Relaxed structures: Ni(111) on TiO2(101) (rutile structure)

The metal film is strained to fit the substrate, and the learned potential PET-MAD placed it. DFT then relaxed the substrate's upper half and the film's two nearest planes, with the rest of the film rigid.

The substrate's slab alone (48 O and 24 Ti atoms), relaxed in r2SCAN+rVV10:
72
Lattice="-5.4516 4.5833 0 -5.4516 -9.1667 0 0 0 27.7014" pbc="T T F"
O -4.374 -5.907 5.5
O -7.1 -5.551 5.5
O -4.374 -1.323 5.5
O -7.1 -0.968 5.5
O -1.648 -0.968 5.5
O -4.374 3.26 5.5
Ti -5.825 -6.633 6.308
Ti -8.551 -4.825 6.308
Ti -3.099 -4.825 6.308
Ti -5.825 -2.05 6.308
Ti -3.099 -0.242 6.308
Ti -5.825 2.534 6.308
O -10.203 -3.677 6.947
O -4.751 -3.677 6.947
O -7.477 -3.198 6.947
O -2.025 -3.198 6.947
O -4.751 0.906 6.947
O -2.025 1.386 6.947
O -5.959 -5.957 7.987
O -8.685 -5.501 7.987
O -5.959 -1.374 7.987
O -8.685 -0.917 7.987
O -3.234 -0.917 7.987
O -5.959 3.21 7.987
Ti -7.561 -7.032 8.649
Ti -10.287 -4.426 8.648
Ti -4.836 -4.426 8.648
Ti -7.561 -2.449 8.649
Ti -2.11 -2.449 8.649
Ti -4.836 0.157 8.648
O -6.348 -8.27 9.462
O -6.348 -3.686 9.462
O -9.074 -3.189 9.462
O -3.622 -3.189 9.462
O -6.348 0.897 9.462
O -3.622 1.395 9.462
O -7.539 -5.986 10.417
O -4.813 -5.472 10.417
O -7.539 -1.403 10.417
O -2.087 -1.403 10.417
O -4.813 -0.889 10.417
O -4.813 3.695 10.417
Ti -6.335 -4.74 11.237
Ti -9.06 -2.134 11.237
Ti -3.609 -2.134 11.237
Ti -6.335 -0.157 11.237
Ti -0.883 -0.157 11.237
Ti -3.609 2.449 11.237
O -5.208 -7.791 11.9
O -7.934 -3.667 11.9
O -2.482 -3.667 11.9
O -5.208 -3.208 11.9
O -2.482 0.917 11.9
O -5.208 1.375 11.9
O -9.143 -5.969 12.939
O -3.691 -5.969 12.939
O -6.417 -5.489 12.939
O -3.691 -1.385 12.939
O -6.417 -0.906 12.939
O -0.966 -0.906 12.939
Ti -5.341 -7.117 13.58
Ti -8.067 -4.341 13.58
Ti -2.616 -4.341 13.58
Ti -5.341 -2.533 13.58
Ti -2.616 0.242 13.58
Ti -5.341 2.05 13.58
O -6.793 -7.843 14.387
O -9.519 -3.615 14.387
O -4.068 -3.615 14.387
O -6.793 -3.26 14.387
O -4.068 0.968 14.387
O -6.793 1.324 14.387

The strained film alone (60 Ni atoms), relaxed in r2SCAN+rVV10:
60
Lattice="-5.4516 4.5833 0 -5.4516 -9.1667 0 0 0 27.7014" pbc="T T F"
Ni -6.236 -6.361 16.617
Ni -4.056 -5.444 16.617
Ni -8.054 -4.833 16.617
Ni -5.873 -3.917 16.617
Ni -9.871 -3.306 16.617
Ni -3.692 -3 16.617
Ni -7.69 -2.389 16.617
Ni -1.512 -2.083 16.617
Ni -5.51 -1.472 16.617
Ni -3.329 -0.556 16.617
Ni -7.327 0.056 16.617
Ni -1.148 0.361 16.617
Ni -5.146 0.972 16.617
Ni -2.965 1.889 16.617
Ni -4.783 3.417 16.617
Ni -5.784 -7.681 18.624
Ni -7.601 -6.154 18.624
Ni -5.421 -5.237 18.624
Ni -9.419 -4.626 18.624
Ni -3.24 -4.32 18.624
Ni -7.238 -3.709 18.624
Ni -5.057 -2.793 18.624
Ni -9.055 -2.181 18.624
Ni -2.877 -1.876 18.624
Ni -6.874 -1.265 18.624
Ni -0.696 -0.959 18.624
Ni -4.694 -0.348 18.624
Ni -2.513 0.569 18.624
Ni -6.511 1.18 18.624
Ni -4.33 2.096 18.624
Ni -7.149 -7.476 20.642
Ni -4.969 -6.559 20.642
Ni -8.966 -5.948 20.642
Ni -6.786 -5.032 20.642
Ni -10.784 -4.42 20.642
Ni -4.605 -4.115 20.642
Ni -8.603 -3.504 20.642
Ni -2.424 -3.198 20.642
Ni -6.422 -2.587 20.642
Ni -4.242 -1.67 20.642
Ni -8.239 -1.059 20.642
Ni -2.061 -0.754 20.642
Ni -6.059 -0.143 20.642
Ni -3.878 0.774 20.642
Ni -5.695 2.302 20.642
Ni -6.301 -6.356 22.643
Ni -4.12 -5.439 22.643
Ni -8.118 -4.828 22.643
Ni -5.938 -3.911 22.643
Ni -9.936 -3.3 22.643
Ni -3.757 -2.994 22.643
Ni -7.755 -2.383 22.643
Ni -1.576 -2.078 22.643
Ni -5.574 -1.467 22.643
Ni -3.394 -0.55 22.643
Ni -7.391 0.061 22.643
Ni -1.213 0.367 22.643
Ni -5.211 0.978 22.643
Ni -3.03 1.894 22.643
Ni -4.847 3.422 22.643
